Relaxed point defects in Cd4ZnO5 (R3m)

Each is one defect in a periodic cell, named by the atoms that it adds and removes. Nearby atoms may have rearranged, and its site needn't be the most stable one. Unless it was free, the lattice is the bulk crystal's, which may come from another functional.

One interstitial Co atom (Cd28CoO35Zn7, net moment 2.9 μB), relaxed in r2SCAN with the lattice free:
71
Lattice="-8.7361 -3.0613 -0.0091 6.9823 -6.1036 0.0021 -20.946 4.0654 14.5819" pbc="T T T"
Cd -3.481 -6.14 0.004
Cd -0.001 -6.131 0.012
Cd 3.499 -6.111 0.047
Cd -5.244 -3.073 0.019
Cd 1.746 -3.07 0.027
Cd -0.004 -0.037 0.038
O -3.496 -6.161 2.202
O -6.998 -6.13 2.215
O -0.001 -6.148 2.201
O -8.747 -3.092 2.228
O -5.225 -3.081 2.215
O -1.75 -3.11 2.18
O -3.482 -0.019 2.245
Cd -5.255 -7.153 3.009
Cd -10.484 -4.146 2.994
Cd -6.976 -4.099 2.994
Cd -3.484 -4.135 2.99
Cd -0.008 -4.122 2.986
Cd -8.725 -1.063 2.999
Cd -5.24 -1.054 3.005
O -10.48 -4.676 5.146
O -8.649 -7.253 5.224
O -3.544 -4.207 5.239
O -7.012 -4.081 5.243
O -5.244 -1.09 5.249
O -12.264 -0.96 5.264
O -8.687 -0.926 5.254
Zn -8.54 -5.323 5.65
Zn -12.414 -5.337 5.652
Zn -5.317 -5.051 5.781
Zn -13.937 -2.154 5.773
Zn -7.008 -2.052 5.769
Zn -10.47 -1.346 5.835
Zn -8.674 1.101 5.768
Co -10.48 -3.901 6.868
O -12.061 -4.913 7.632
O -8.899 -4.925 7.631
O -17.529 -2.052 7.708
O -10.467 -2.113 7.677
O -6.892 -1.992 7.71
O -14.017 -1.932 7.709
O -12.238 1.071 7.735
Cd -13.848 -6.044 8.52
Cd -15.741 -3.02 8.546
Cd -14.051 0.117 8.516
Cd -10.535 0.023 8.624
Cd -12.404 -2.913 8.725
Cd -8.54 -2.927 8.716
Cd -17.461 -0.107 8.667
O -15.715 -3.055 10.717
O -20.912 0.011 10.681
O -13.985 0.017 10.68
O -19.223 -3.069 10.754
O -12.221 -3.041 10.827
O -8.715 -3.032 10.822
O -17.451 0 10.792
Cd -13.995 -4.097 11.612
Cd -17.457 -4.043 11.631
Cd -22.644 -1.036 11.569
Cd -19.212 -1.033 11.617
Cd -15.683 -1.04 11.604
Cd -12.259 -0.988 11.627
Cd -17.446 2.027 11.634
O -22.686 -1.051 13.738
O -20.966 -4.096 13.784
O -26.182 -1.039 13.796
O -19.196 -1.033 13.785
O -15.7 -1.042 13.775
O -24.446 2.036 13.794
O -20.952 2.01 13.778
Cd -22.704 0.97 14.576
